Relaxed structures from a DFT study of these cases:
- a 2-atom Mn cluster on bare monoclinic HfO2(-111)
- a single Mn adatom on bare monoclinic HfO2(-111)
- a 3-atom Mn cluster on bare monoclinic HfO2(-111)
- a 4-atom Mn cluster on bare monoclinic HfO2(-111)
- a 5-atom Mn cluster on bare monoclinic HfO2(-111)
- a 6-atom Mn cluster on bare monoclinic HfO2(-111)

They can include metastable forms and reference structures, such as a clean host or a free molecule. Learned potentials proposed many of the starting structures, and made any amorphous part.

A slab (Hf36MnO72, net moment 5 μB), relaxed in r2SCAN+rVV10 with the first 36 atoms held:
109
Lattice="11.8704 0 0 -4.9449 11.0328 0 0 0 27.3" pbc="T T F"
O 7.924 3.174 2
O 2.319 6.852 2
O -3.286 10.529 2
O 10.59 0.416 2.448
O 4.985 4.093 2.448
O -0.62 7.771 2.448
O 4.385 0.5 2.553
O -1.22 4.177 2.553
O 5.045 7.855 2.553
O 8.164 0.628 2.949
Hf 9.442 2.306 2.904
O 2.559 4.306 2.949
Hf 3.837 5.984 2.904
O -3.046 7.983 2.949
Hf -1.768 9.662 2.904
O 1.771 1.988 3.136
O 8.036 5.665 3.136
O 2.431 9.343 3.136
Hf 3.79 2.556 3.16
Hf -1.815 6.234 3.16
Hf 4.451 9.911 3.16
Hf 6.25 0.095 3.445
Hf 0.579 0.316 3.425
Hf 0.645 3.772 3.445
Hf 6.844 3.994 3.425
Hf 6.91 7.45 3.445
Hf 1.239 7.671 3.425
O 5.826 2.098 3.943
O 0.221 5.776 3.943
O 6.486 9.454 3.943
O -0.571 2.208 4.154
O 5.695 5.886 4.154
O 0.09 9.564 4.154
O 8.513 3.06 4.492
O 2.908 6.738 4.492
O -2.697 10.416 4.492
O 3.732 2.887 5.127
O -1.87 6.563 5.134
O 4.393 10.249 5.132
O 6.633 0.163 5.496
O 1.028 3.862 5.495
O 7.296 7.531 5.5
O 0.227 0.261 5.733
O 6.491 3.943 5.731
O 0.891 7.618 5.73
Hf 5.499 2.023 6.04
Hf -0.125 5.696 6.035
Hf 6.14 9.382 6.032
O 4.225 0.426 6.241
O -1.394 4.107 6.216
O 4.879 7.785 6.21
Hf -0.281 2.243 6.273
Hf 5.981 5.913 6.278
Hf 0.369 9.586 6.272
Hf 8.527 3.518 6.52
Hf 2.936 7.211 6.487
O -1.58 9.021 6.549
Hf -2.675 10.888 6.49
O 9.656 1.672 6.58
O 4.029 5.362 6.565
Hf 8.369 0.102 6.748
Hf 2.767 3.759 6.736
Hf -2.84 7.425 6.747
O 1.772 1.834 7.036
O 8.027 5.505 7.055
O 2.423 9.193 7.062
O 7.225 1.913 7.263
O 1.616 5.604 7.282
O -3.992 9.27 7.281
O 4.517 2.937 7.612
O -1.075 6.582 7.65
O 5.174 10.243 7.639
O -0.228 2.744 8.272
O 5.994 6.355 8.299
O 0.364 9.935 8.308
O 3.203 7.269 8.622
O -2.38 10.906 8.611
O 8.802 3.56 8.66
O 2.437 3.68 8.833
O -3.181 7.343 8.838
O 3.081 11.024 8.832
Hf 2.004 5.687 9.337
Hf 2.106 9.099 9.291
Hf -3.613 9.341 9.332
Hf 1.402 1.79 9.35
Hf 7.673 5.428 9.358
Hf 7.617 1.971 9.45
O 0.237 0.102 9.625
O 5.601 1.41 9.579
Hf 4.461 3.2 9.588
Hf -1.139 6.896 9.623
Hf 5.135 10.583 9.607
O 6.468 3.752 9.698
O 0.895 7.483 9.727
O 0.095 5.159 9.811
O 6.352 8.817 9.836
Hf -0.594 10.825 9.805
Hf -1.183 3.469 9.858
Hf 5.083 7.128 9.89
O 9.622 1.573 10.114
O 3.862 5.297 10.222
O -1.743 8.955 10.236
O 3.262 1.666 10.334
O -2.328 5.364 10.327
O 3.912 9.043 10.344
O 0.349 2.62 10.771
O 6.599 6.27 10.785
O 1.032 10.059 10.82
Mn 6.907 0.406 11.928

A slab (Hf36MnO72, net moment 5 μB), relaxed in r2SCAN+rVV10 with the first 36 atoms held:
109
Lattice="11.8704 0 0 -4.9449 11.0328 0 0 0 27.3" pbc="T T F"
O 7.924 3.174 2
O 2.319 6.852 2
O -3.286 10.529 2
O 10.59 0.416 2.448
O 4.985 4.093 2.448
O -0.62 7.771 2.448
O 4.385 0.5 2.553
O -1.22 4.177 2.553
O 5.045 7.855 2.553
O 8.164 0.628 2.949
Hf 9.442 2.306 2.904
O 2.559 4.306 2.949
Hf 3.837 5.984 2.904
O -3.046 7.983 2.949
Hf -1.768 9.662 2.904
O 1.771 1.988 3.136
O 8.036 5.665 3.136
O 2.431 9.343 3.136
Hf 3.79 2.556 3.16
Hf -1.815 6.234 3.16
Hf 4.451 9.911 3.16
Hf 6.25 0.095 3.445
Hf 0.579 0.316 3.425
Hf 0.645 3.772 3.445
Hf 6.844 3.994 3.425
Hf 6.91 7.45 3.445
Hf 1.239 7.671 3.425
O 5.826 2.098 3.943
O 0.221 5.776 3.943
O 6.486 9.454 3.943
O -0.571 2.208 4.154
O 5.695 5.886 4.154
O 0.09 9.564 4.154
O 8.513 3.06 4.492
O 2.908 6.738 4.492
O -2.697 10.416 4.492
O 3.733 2.886 5.135
O -1.853 6.593 5.123
O 4.383 10.264 5.137
O 6.653 0.18 5.509
O 1.032 3.85 5.496
O 7.294 7.537 5.491
O 0.232 0.275 5.724
O 6.478 3.93 5.743
O 0.905 7.636 5.749
Hf 5.501 2.013 6.046
Hf -0.118 5.7 6.027
Hf 6.134 9.394 6.027
O 4.213 0.429 6.174
O -1.399 4.119 6.174
O 4.872 7.78 6.185
Hf -0.3 2.248 6.279
Hf 5.973 5.92 6.267
Hf 0.389 9.614 6.283
Hf 8.521 3.533 6.488
Hf 2.939 7.221 6.507
Hf -2.669 10.898 6.492
O 9.639 1.687 6.572
O 4.029 5.338 6.575
O -1.546 9.034 6.606
Hf 2.762 3.747 6.737
Hf -2.838 7.44 6.714
Hf 8.4 0.092 6.813
O 8.022 5.529 7.01
O 1.73 1.835 7.077
O 2.437 9.216 7.115
O 7.216 1.908 7.322
O 1.599 5.583 7.276
O -3.974 9.281 7.252
O -1.089 6.547 7.641
O 5.183 10.232 7.619
O 4.472 2.843 7.653
O -0.288 2.768 8.293
O 6 6.39 8.277
O 0.443 10.174 8.288
O 8.839 3.6 8.569
O 3.231 7.187 8.594
O -2.354 10.936 8.61
O 2.386 3.68 8.846
O -3.171 7.371 8.796
O 8.183 0.093 9.001
Hf 1.342 1.763 9.315
Hf 7.667 5.478 9.308
Hf 1.988 5.685 9.317
Hf -3.566 9.352 9.299
Hf 7.58 2.094 9.45
Hf 2.069 9.163 9.37
O 0.232 0.053 9.51
O 6.426 3.825 9.507
Hf 4.415 3.22 9.614
Hf -1.136 6.966 9.595
O 0.883 7.507 9.56
Hf 5.188 10.288 9.687
Hf -1.288 3.64 9.834
O 6.423 8.694 9.845
O 5.667 1.524 9.939
O 0.103 5.205 9.941
Hf 5.046 7.035 9.898
Hf -0.531 10.866 9.876
O 3.844 5.25 10.244
O -1.711 8.97 10.202
O 3.192 1.691 10.324
O -2.347 5.46 10.289
O 3.908 8.847 10.356
O 9.127 2.406 10.757
O 0.085 2.462 10.798
O 6.588 6.191 10.779
O 0.975 9.963 10.78
Mn 10.5 1.22 11.72

A slab (Hf36MnO72, net moment 5 μB), relaxed in PBEsol with the first 36 atoms held:
109
Lattice="11.8704 0 0 -4.9449 11.0328 0 0 0 27.3" pbc="T T F"
O 7.924 3.174 2
O 2.319 6.852 2
O -3.286 10.529 2
O 10.59 0.416 2.448
O 4.985 4.093 2.448
O -0.62 7.771 2.448
O 4.385 0.5 2.553
O -1.22 4.177 2.553
O 5.045 7.855 2.553
O 8.164 0.628 2.949
Hf 9.442 2.306 2.904
O 2.559 4.306 2.949
Hf 3.837 5.984 2.904
O -3.046 7.983 2.949
Hf -1.768 9.662 2.904
O 1.771 1.988 3.136
O 8.036 5.665 3.136
O 2.431 9.343 3.136
Hf 3.79 2.556 3.16
Hf -1.815 6.234 3.16
Hf 4.451 9.911 3.16
Hf 6.25 0.095 3.445
Hf 0.579 0.316 3.425
Hf 0.645 3.772 3.445
Hf 6.844 3.994 3.425
Hf 6.91 7.45 3.445
Hf 1.239 7.671 3.425
O 5.826 2.098 3.943
O 0.221 5.776 3.943
O 6.486 9.454 3.943
O -0.571 2.208 4.154
O 5.695 5.886 4.154
O 0.09 9.564 4.154
O 8.513 3.06 4.492
O 2.908 6.738 4.492
O -2.697 10.416 4.492
O 3.737 2.896 5.128
O -1.868 6.57 5.132
O 4.392 10.251 5.131
O 6.632 0.165 5.495
O 1.03 3.865 5.494
O 7.294 7.534 5.497
O 0.227 0.262 5.729
O 6.491 3.943 5.731
O 0.894 7.621 5.728
Hf 5.497 2.017 6.033
Hf -0.127 5.691 6.027
Hf 6.134 9.378 6.026
O 4.216 0.425 6.208
O -1.399 4.107 6.192
O 4.87 7.783 6.191
Hf -0.28 2.248 6.268
Hf 5.983 5.918 6.272
Hf 0.372 9.594 6.269
Hf 8.522 3.521 6.518
Hf 2.93 7.213 6.491
Hf -2.68 10.89 6.486
O 9.657 1.676 6.588
O 4.038 5.358 6.586
O -1.573 9.025 6.566
Hf 8.37 0.107 6.749
Hf 2.77 3.758 6.74
Hf -2.839 7.431 6.744
O 1.765 1.837 7.033
O 8.023 5.511 7.05
O 2.413 9.195 7.071
O 7.22 1.912 7.262
O 1.617 5.603 7.277
O -3.994 9.268 7.273
O 4.509 2.885 7.631
O -1.082 6.569 7.643
O 5.171 10.237 7.636
O -0.218 2.786 8.259
O 6.014 6.415 8.28
O 0.382 10.029 8.295
O 8.835 3.581 8.648
O 3.208 7.27 8.621
O -2.388 10.91 8.601
O 8.035 0.009 8.829
O 2.439 3.692 8.83
O -3.174 7.355 8.833
Hf 1.401 1.796 9.33
Hf 7.679 5.44 9.338
Hf 2.012 5.696 9.325
Hf 2.105 9.122 9.302
Hf -3.618 9.35 9.32
Hf 7.666 1.99 9.437
O 0.23 0.112 9.595
Hf 4.463 3.223 9.594
O 6.469 3.772 9.597
Hf -1.136 6.904 9.61
Hf 5.132 10.59 9.604
O 0.888 7.502 9.677
O 5.644 1.429 9.803
O 0.108 5.183 9.845
Hf -0.619 10.815 9.807
Hf -1.167 3.49 9.853
Hf 5.092 7.142 9.876
O 6.362 8.833 9.87
O 9.637 1.587 10.108
O 3.875 5.29 10.206
O -1.74 8.972 10.221
O 3.258 1.667 10.296
O -2.322 5.377 10.315
O 3.921 9.042 10.316
O 0.355 2.619 10.759
O 6.595 6.258 10.769
O 1.013 10.04 10.819
Mn 6.624 0.669 11.685

A slab (Hf36MnO72, net moment 5 μB), relaxed in rev-vdW-DF2 with the first 36 atoms held:
109
Lattice="11.8704 0 0 -4.9449 11.0328 0 0 0 27.3" pbc="T T F"
O 7.924 3.174 2
O 2.319 6.852 2
O -3.286 10.529 2
O 10.59 0.416 2.448
O 4.985 4.093 2.448
O -0.62 7.771 2.448
O 4.385 0.5 2.553
O -1.22 4.177 2.553
O 5.045 7.855 2.553
O 8.164 0.628 2.949
Hf 9.442 2.306 2.904
O 2.559 4.306 2.949
Hf 3.837 5.984 2.904
O -3.046 7.983 2.949
Hf -1.768 9.662 2.904
O 1.771 1.988 3.136
O 8.036 5.665 3.136
O 2.431 9.343 3.136
Hf 3.79 2.556 3.16
Hf -1.815 6.234 3.16
Hf 4.451 9.911 3.16
Hf 6.25 0.095 3.445
Hf 0.579 0.316 3.425
Hf 0.645 3.772 3.445
Hf 6.844 3.994 3.425
Hf 6.91 7.45 3.445
Hf 1.239 7.671 3.425
O 5.826 2.098 3.943
O 0.221 5.776 3.943
O 6.486 9.454 3.943
O -0.571 2.208 4.154
O 5.695 5.886 4.154
O 0.09 9.564 4.154
O 8.513 3.06 4.492
O 2.908 6.738 4.492
O -2.697 10.416 4.492
O 3.727 2.886 5.141
O -1.875 6.561 5.149
O 4.387 10.248 5.146
O 6.635 0.164 5.509
O 1.03 3.865 5.508
O 7.299 7.532 5.513
O 6.489 3.941 5.747
O 0.889 7.615 5.747
O 0.225 0.258 5.75
Hf 6.137 9.38 6.048
Hf 5.496 2.021 6.054
Hf -0.128 5.694 6.05
O -1.399 4.104 6.236
O 4.872 7.781 6.227
O 4.219 0.423 6.259
Hf -0.279 2.245 6.295
Hf 5.982 5.916 6.299
Hf 0.371 9.588 6.294
Hf 8.519 3.51 6.541
Hf 2.927 7.204 6.508
Hf -2.682 10.88 6.511
O 9.655 1.666 6.601
O 4.028 5.357 6.585
O -1.582 9.016 6.569
Hf 8.367 0.096 6.778
Hf 2.765 3.752 6.766
Hf -2.842 7.418 6.778
O 1.766 1.831 7.066
O 8.021 5.5 7.087
O 2.417 9.19 7.093
O 7.217 1.906 7.298
O 1.608 5.595 7.318
O -4 9.261 7.318
O 4.52 2.928 7.65
O -1.073 6.573 7.689
O 5.177 10.233 7.678
O -0.24 2.739 8.315
O 5.984 6.352 8.34
O 0.354 9.931 8.348
O -2.38 10.902 8.646
O 8.802 3.551 8.697
O 3.201 7.264 8.656
O 2.435 3.672 8.876
O -3.184 7.334 8.881
O 3.079 11.017 8.874
Hf 2.102 9.094 9.342
Hf 1.398 1.784 9.401
Hf 7.668 5.421 9.409
Hf 2.002 5.681 9.385
Hf -3.617 9.335 9.38
Hf 7.615 1.962 9.502
O 5.598 1.4 9.631
Hf 4.455 3.191 9.638
O 0.229 0.097 9.676
Hf -1.144 6.889 9.675
Hf 5.128 10.571 9.659
O 6.464 3.745 9.759
O 0.89 7.479 9.789
Hf -1.191 3.461 9.917
O 0.092 5.151 9.873
Hf 5.075 7.117 9.949
O 6.352 8.809 9.902
Hf -0.604 10.813 9.864
O 9.606 1.563 10.194
O 3.852 5.29 10.289
O -1.753 8.947 10.303
O 3.255 1.656 10.401
O -2.336 5.354 10.395
O 3.907 9.028 10.405
O 0.347 2.609 10.836
O 6.598 6.259 10.85
O 1.036 10.057 10.885
Mn 6.881 0.448 11.956

A slab (Hf36Mn2O72), relaxed in r2SCAN+rVV10 with the first 36 atoms held:
110
Lattice="11.8704 0 0 -4.9449 11.0328 0 0 0 27.3" pbc="T T F"
O 7.924 3.174 2
O 2.319 6.852 2
O -3.286 10.529 2
O 10.59 0.416 2.448
O 4.985 4.093 2.448
O -0.62 7.771 2.448
O 4.385 0.5 2.553
O -1.22 4.177 2.553
O 5.045 7.855 2.553
O 8.164 0.628 2.949
Hf 9.442 2.306 2.904
O 2.559 4.306 2.949
Hf 3.837 5.984 2.904
O -3.046 7.983 2.949
Hf -1.768 9.662 2.904
O 1.771 1.988 3.136
O 8.036 5.665 3.136
O 2.431 9.343 3.136
Hf 3.79 2.556 3.16
Hf -1.815 6.234 3.16
Hf 4.451 9.911 3.16
Hf 6.25 0.095 3.445
Hf 0.579 0.316 3.425
Hf 0.645 3.772 3.445
Hf 6.844 3.994 3.425
Hf 6.91 7.45 3.445
Hf 1.239 7.671 3.425
O 5.826 2.098 3.943
O 0.221 5.776 3.943
O 6.486 9.454 3.943
O -0.571 2.208 4.154
O 5.695 5.886 4.154
O 0.09 9.564 4.154
O 8.513 3.06 4.492
O 2.908 6.738 4.492
O -2.697 10.416 4.492
O 3.742 2.895 5.133
O -1.866 6.594 5.133
O 4.391 10.271 5.121
O 6.644 0.186 5.502
O 1.036 3.854 5.496
O 7.301 7.518 5.493
O 0.233 0.278 5.725
O 6.495 3.943 5.736
O 0.89 7.626 5.739
Hf 5.493 2.015 6.036
Hf -0.126 5.709 6.028
Hf 6.149 9.385 6.044
O 4.208 0.432 6.186
O -1.398 4.116 6.166
O 4.873 7.779 6.172
Hf -0.289 2.244 6.27
Hf 5.983 5.923 6.268
Hf 0.38 9.61 6.276
Hf 8.536 3.549 6.493
Hf 2.938 7.224 6.492
Hf -2.683 10.871 6.498
O 9.654 1.688 6.606
O 4.041 5.348 6.581
O -1.551 9.031 6.602
Hf 2.774 3.764 6.731
Hf 8.401 0.073 6.756
Hf -2.85 7.455 6.753
O 1.766 1.831 7.057
O 8.028 5.526 7.058
O 2.426 9.202 7.056
O -3.989 9.278 7.247
O 7.227 1.929 7.297
O 1.61 5.594 7.272
O 4.516 2.877 7.647
O 5.154 10.204 7.615
O -1.098 6.547 7.65
O -0.211 2.83 8.265
O 6.01 6.424 8.28
O 0.439 10.153 8.274
O 8.857 3.587 8.614
O 3.232 7.224 8.593
O -2.354 10.953 8.647
O 2.436 3.688 8.829
O 8.065 0.038 8.884
O -3.178 7.389 8.859
Hf 1.45 1.76 9.256
Hf 7.677 5.503 9.35
Hf 2.01 5.683 9.315
Hf 2.069 9.142 9.332
O 0.168 0.169 9.381
Hf 7.619 2.038 9.351
Hf -3.516 9.386 9.417
Hf 4.472 3.24 9.611
O 6.494 3.826 9.608
Hf -1.12 6.929 9.608
O 0.893 7.474 9.58
Hf 5.075 10.533 9.673
Hf -1.21 3.552 9.813
O 5.721 1.517 9.887
O 0.126 5.157 9.913
Hf 5.041 7.129 9.858
O 6.347 8.831 9.892
Hf -0.491 10.854 9.881
O -1.58 8.939 10.128
O 3.873 5.285 10.224
O 3.269 1.714 10.311
O 9.483 1.732 10.334
O -2.328 5.381 10.312
O 3.897 8.959 10.324
O 0.264 2.514 10.8
O 6.589 6.304 10.789
O 1.023 9.967 10.771
Mn 11.26 0.939 11.671
Mn 6.963 9.435 11.894

A slab (Hf36Mn2O72), relaxed in r2SCAN+rVV10 with the first 36 atoms held:
110
Lattice="11.8704 0 0 -4.9449 11.0328 0 0 0 27.3" pbc="T T F"
O 7.924 3.174 2
O 2.319 6.852 2
O -3.286 10.529 2
O 10.59 0.416 2.448
O 4.985 4.093 2.448
O -0.62 7.771 2.448
O 4.385 0.5 2.553
O -1.22 4.177 2.553
O 5.045 7.855 2.553
O 8.164 0.628 2.949
Hf 9.442 2.306 2.904
O 2.559 4.306 2.949
Hf 3.837 5.984 2.904
O -3.046 7.983 2.949
Hf -1.768 9.662 2.904
O 1.771 1.988 3.136
O 8.036 5.665 3.136
O 2.431 9.343 3.136
Hf 3.79 2.556 3.16
Hf -1.815 6.234 3.16
Hf 4.451 9.911 3.16
Hf 6.25 0.095 3.445
Hf 0.579 0.316 3.425
Hf 0.645 3.772 3.445
Hf 6.844 3.994 3.425
Hf 6.91 7.45 3.445
Hf 1.239 7.671 3.425
O 5.826 2.098 3.943
O 0.221 5.776 3.943
O 6.486 9.454 3.943
O -0.571 2.208 4.154
O 5.695 5.886 4.154
O 0.09 9.564 4.154
O 8.513 3.06 4.492
O 2.908 6.738 4.492
O -2.697 10.416 4.492
O 3.734 2.889 5.132
O -1.872 6.576 5.133
O 4.398 10.255 5.124
O 6.636 0.186 5.498
O 1.033 3.857 5.502
O 7.295 7.52 5.494
O 0.226 0.271 5.733
O 6.493 3.941 5.726
O 0.886 7.618 5.741
Hf 5.479 2.02 6.032
Hf -0.125 5.709 6.034
Hf 6.162 9.377 6.035
O 4.213 0.431 6.213
O -1.389 4.104 6.188
O 4.879 7.78 6.205
Hf -0.281 2.237 6.279
Hf 5.965 5.918 6.257
Hf 0.383 9.606 6.294
Hf 8.549 3.527 6.475
Hf 2.93 7.217 6.499
Hf -2.68 10.874 6.519
O 9.645 1.675 6.587
O 4.029 5.346 6.559
O -1.55 9.028 6.582
Hf 8.371 0.069 6.734
Hf 2.763 3.756 6.743
Hf -2.836 7.471 6.751
O 8.018 5.514 7.036
O 2.435 9.191 7.037
O 1.768 1.831 7.059
O -3.98 9.278 7.242
O 7.226 1.93 7.277
O 1.609 5.603 7.29
O 4.525 2.902 7.641
O -1.107 6.539 7.648
O 5.154 10.23 7.621
O -0.249 2.726 8.292
O 5.981 6.339 8.3
O 0.432 10.103 8.289
O 8.837 3.607 8.612
O 3.252 7.218 8.619
O -2.382 10.917 8.666
O 8.043 0.011 8.835
O 2.43 3.694 8.834
O -3.181 7.36 8.835
Hf 7.703 5.41 9.196
Hf 1.431 1.751 9.34
Hf 7.617 2.013 9.321
Hf 2.004 5.68 9.34
Hf 2.042 9.157 9.364
O 0.167 0.12 9.529
Hf -3.605 9.371 9.46
Hf 4.472 3.259 9.606
O 6.499 3.821 9.635
Hf -1.124 6.88 9.625
O 0.904 7.449 9.644
Hf 5.114 10.563 9.586
O 6.316 8.803 9.739
O 5.723 1.517 9.849
Hf -1.162 3.424 9.897
O 0.066 5.137 9.867
Hf 5.055 7.159 9.857
Hf -0.523 10.9 9.908
O -1.468 8.895 10.044
O 9.474 1.619 10.216
O 3.296 1.747 10.298
O 3.886 5.297 10.251
O 3.925 9.01 10.321
O 9.423 5.363 10.432
O 0.34 2.558 10.783
O 6.708 6.318 10.805
O 1.024 10.001 10.79
Mn 8.343 6.672 11.899
Mn -2.262 9.067 11.949

A slab (Hf36Mn2O72, net moment 10 μB), relaxed in r2SCAN+rVV10 with the first 36 atoms held:
110
Lattice="11.8704 0 0 -4.9449 11.0328 0 0 0 27.3" pbc="T T F"
O 7.924 3.174 2
O 2.319 6.852 2
O -3.286 10.529 2
O 10.59 0.416 2.448
O 4.985 4.093 2.448
O -0.62 7.771 2.448
O 4.385 0.5 2.553
O -1.22 4.177 2.553
O 5.045 7.855 2.553
O 8.164 0.628 2.949
Hf 9.442 2.306 2.904
O 2.559 4.306 2.949
Hf 3.837 5.984 2.904
O -3.046 7.983 2.949
Hf -1.768 9.662 2.904
O 1.771 1.988 3.136
O 8.036 5.665 3.136
O 2.431 9.343 3.136
Hf 3.79 2.556 3.16
Hf -1.815 6.234 3.16
Hf 4.451 9.911 3.16
Hf 6.25 0.095 3.445
Hf 0.579 0.316 3.425
Hf 0.645 3.772 3.445
Hf 6.844 3.994 3.425
Hf 6.91 7.45 3.445
Hf 1.239 7.671 3.425
O 5.826 2.098 3.943
O 0.221 5.776 3.943
O 6.486 9.454 3.943
O -0.571 2.208 4.154
O 5.695 5.886 4.154
O 0.09 9.564 4.154
O 8.513 3.06 4.492
O 2.908 6.738 4.492
O -2.697 10.416 4.492
O 3.746 2.909 5.125
O -1.871 6.582 5.137
O 4.401 10.267 5.121
O 6.637 0.187 5.497
O 1.029 3.869 5.493
O 7.306 7.534 5.502
O 0.216 0.261 5.734
O 6.498 3.95 5.737
O 0.885 7.623 5.735
Hf 5.485 2.026 6.032
Hf -0.127 5.712 6.029
Hf 6.156 9.377 6.039
O 4.872 7.78 6.146
O 4.215 0.431 6.179
O -1.397 4.107 6.172
Hf -0.296 2.244 6.263
Hf 5.985 5.93 6.274
Hf 0.371 9.605 6.286
Hf 8.541 3.548 6.505
Hf 2.938 7.231 6.497
Hf -2.675 10.872 6.485
O 9.653 1.668 6.615
O 4.049 5.359 6.597
O -1.561 9.026 6.579
Hf 8.367 0.073 6.729
Hf 2.774 3.781 6.719
Hf -2.845 7.45 6.775
O 1.765 1.844 6.99
O 2.409 9.202 7.041
O 8.03 5.52 7.068
O 7.221 1.936 7.281
O 1.617 5.607 7.273
O -3.973 9.282 7.282
O 4.508 2.878 7.638
O 5.086 10.136 7.618
O -1.093 6.549 7.659
O -0.214 2.828 8.268
O 6.034 6.493 8.271
O 0.405 10.097 8.3
O 8.868 3.566 8.633
O 3.238 7.257 8.61
O -2.317 10.986 8.598
O 8.033 0.031 8.833
O 2.442 3.683 8.804
O -3.175 7.401 8.871
O 0.115 0.187 9.136
Hf 1.453 1.734 9.167
Hf 7.607 2.024 9.327
Hf 7.697 5.504 9.348
Hf 2.019 5.686 9.322
Hf 2.078 9.145 9.336
Hf -3.579 9.454 9.41
Hf 4.476 3.267 9.602
O 6.492 3.827 9.582
Hf -1.123 6.911 9.623
O 0.897 7.463 9.614
Hf 5.123 10.616 9.564
O 5.678 1.512 9.86
Hf -1.158 3.465 9.87
O 0.14 5.126 9.927
Hf 5.098 7.209 9.866
O 6.394 8.928 9.938
Hf -0.524 10.815 9.926
O -1.63 8.927 10.15
O 9.503 1.621 10.222
O 3.889 5.299 10.205
O -2.312 5.348 10.317
O 3.937 9.049 10.297
O 3.234 1.791 10.426
O 0.409 2.455 10.794
O 6.598 6.304 10.768
O 1.023 9.965 10.785
Mn 1.729 1.319 11.95
Mn 2.468 2.061 14.661

A slab (Hf36Mn2O72), relaxed in r2SCAN+rVV10 with the first 36 atoms held:
110
Lattice="11.8704 0 0 -4.9449 11.0328 0 0 0 27.3" pbc="T T F"
O 7.924 3.174 2
O 2.319 6.852 2
O -3.286 10.529 2
O 10.59 0.416 2.448
O 4.985 4.093 2.448
O -0.62 7.771 2.448
O 4.385 0.5 2.553
O -1.22 4.177 2.553
O 5.045 7.855 2.553
O 8.164 0.628 2.949
Hf 9.442 2.306 2.904
O 2.559 4.306 2.949
Hf 3.837 5.984 2.904
O -3.046 7.983 2.949
Hf -1.768 9.662 2.904
O 1.771 1.988 3.136
O 8.036 5.665 3.136
O 2.431 9.343 3.136
Hf 3.79 2.556 3.16
Hf -1.815 6.234 3.16
Hf 4.451 9.911 3.16
Hf 6.25 0.095 3.445
Hf 0.579 0.316 3.425
Hf 0.645 3.772 3.445
Hf 6.844 3.994 3.425
Hf 6.91 7.45 3.445
Hf 1.239 7.671 3.425
O 5.826 2.098 3.943
O 0.221 5.776 3.943
O 6.486 9.454 3.943
O -0.571 2.208 4.154
O 5.695 5.886 4.154
O 0.09 9.564 4.154
O 8.513 3.06 4.492
O 2.908 6.738 4.492
O -2.697 10.416 4.492
O 3.74 2.887 5.135
O -1.868 6.578 5.132
O 4.385 10.252 5.124
O 6.639 0.187 5.5
O 1.034 3.853 5.497
O 7.293 7.507 5.496
O 0.231 0.278 5.722
O 6.498 3.943 5.732
O 0.888 7.618 5.737
Hf 5.492 2.015 6.035
Hf -0.123 5.703 6.032
Hf 6.143 9.391 6.052
O 4.213 0.433 6.199
O -1.394 4.112 6.183
O 4.883 7.776 6.237
Hf -0.295 2.242 6.272
Hf 5.983 5.914 6.276
Hf 0.384 9.604 6.273
Hf 8.537 3.548 6.495
O 4.026 5.345 6.548
Hf 2.93 7.214 6.49
Hf -2.678 10.868 6.494
O 9.64 1.699 6.59
O -1.549 9.025 6.587
Hf 2.775 3.761 6.731
Hf -2.843 7.447 6.743
Hf 8.396 0.075 6.762
O 1.76 1.831 7.048
O 2.426 9.191 7.048
O 8.022 5.523 7.078
O -3.975 9.27 7.228
O 7.224 1.935 7.293
O 1.605 5.582 7.282
O 5.167 10.275 7.606
O 4.532 2.902 7.656
O -1.09 6.542 7.653
O -0.237 2.77 8.293
O 5.96 6.257 8.319
O 0.429 10.117 8.274
O 8.824 3.605 8.629
O 3.202 7.212 8.594
O -2.354 10.958 8.637
O 2.431 3.668 8.833
O -3.18 7.353 8.835
O 8.033 0.011 8.873
Hf 1.463 1.747 9.246
Hf 7.602 2.032 9.345
Hf 1.98 5.654 9.333
Hf 2.05 9.131 9.337
O 0.205 0.113 9.448
Hf 7.688 5.482 9.366
Hf -3.543 9.348 9.387
Hf 4.472 3.228 9.628
Hf -1.131 6.894 9.617
O 0.881 7.442 9.612
O 6.268 8.772 9.606
Hf 5.066 10.529 9.685
O 5.693 1.5 9.839
O 6.501 3.836 9.76
Hf 4.979 7.132 9.809
Hf -1.214 3.44 9.875
O 0.113 5.095 9.928
Hf -0.51 10.832 9.87
O -1.582 8.919 10.097
O 3.854 5.28 10.241
O 3.262 1.706 10.332
O 9.425 1.688 10.258
O -2.341 5.355 10.344
O 3.883 8.95 10.335
O 0.256 2.356 10.821
O 1.008 9.961 10.772
O 6.641 6.518 10.85
Mn -0.066 0.402 11.65
Mn 7.046 8.481 11.653
